Relaxed point defects in Hf2TaC2 (C2/c)

Each is one defect in a periodic cell, named by the atoms that it adds and removes. Nearby atoms may have rearranged, and its site needn't be the most stable one. Unless it was free, the lattice is the bulk crystal's, which may come from another functional.

One interstitial O atom (C28Hf28OTa14), relaxed in PBEsol with the lattice free:
71
Lattice="0.0042 -9.71 0.0011 -0.648 4.8541 10.4648 -10.6085 19.4228 15.7093" pbc="T T T"
Ta -0.422 -5.473 1.317
Hf -0.426 -2.405 1.316
Hf -0.417 0.737 1.311
Ta -1.263 -4.245 3.932
Hf -1.266 -0.76 3.928
Hf -1.275 2.389 3.935
C -0.363 -5.673 5.244
C -3.116 -0.789 5.25
O -3.077 2.42 5.246
C -3.038 5.628 5.241
Hf -2.138 0.767 6.538
Hf -2.125 -2.405 6.553
Ta -2.131 4.226 6.555
C -1.21 -4.059 7.862
C -1.132 -0.814 7.858
C -3.971 0.802 7.86
C -3.893 4.043 7.859
Hf -2.976 -0.746 9.157
Hf -2.987 2.39 9.195
Hf -5.737 4.102 9.18
Ta -2.979 5.458 9.168
Hf -5.728 7.244 9.175
Ta -5.732 10.312 9.175
C -1.987 0.79 10.473
C -2.064 4.048 10.481
C -4.737 5.645 10.475
C -4.815 8.903 10.483
Hf -3.822 0.73 11.8
Ta -3.823 4.235 11.788
Hf -6.573 5.588 11.793
Hf -3.815 7.303 11.761
Ta -6.572 9.094 11.795
Hf -6.583 12.162 11.792
C -2.827 -0.819 13.097
C -5.588 4.043 13.096
C -2.909 5.65 13.097
C -8.337 8.904 13.096
C -5.67 10.507 13.098
C -8.425 15.358 13.104
Hf -4.673 2.388 14.404
Ta -4.671 5.467 14.401
Hf -7.452 7.247 14.409
Hf -4.664 8.926 14.419
Ta -7.419 10.309 14.411
Hf -7.427 13.819 14.408
C -6.435 5.656 15.713
C -6.512 8.892 15.726
C -9.185 10.506 15.706
C -9.27 13.759 15.716
Ta -5.534 4.228 17.025
Hf -5.527 7.304 17.021
Ta -8.286 9.093 17.025
Hf -5.535 10.453 17.028
Hf -8.272 12.162 17.017
Hf -8.289 15.301 17.029
C -7.366 10.501 18.335
C -7.289 13.755 18.327
C -10.121 15.361 18.338
C -10.044 18.615 18.33
Ta -9.12 10.313 19.641
Hf -9.121 13.815 19.636
Hf -9.139 16.954 19.648
C -8.14 15.357 20.95
C -10.898 20.224 20.939
C -8.221 8.9 20.961
Hf -9.954 12.159 22.257
Hf -9.983 15.297 22.258
Ta -9.991 18.807 22.255
Hf -10.833 13.818 24.873
Hf -10.827 16.954 24.874
Ta -10.838 20.022 24.87
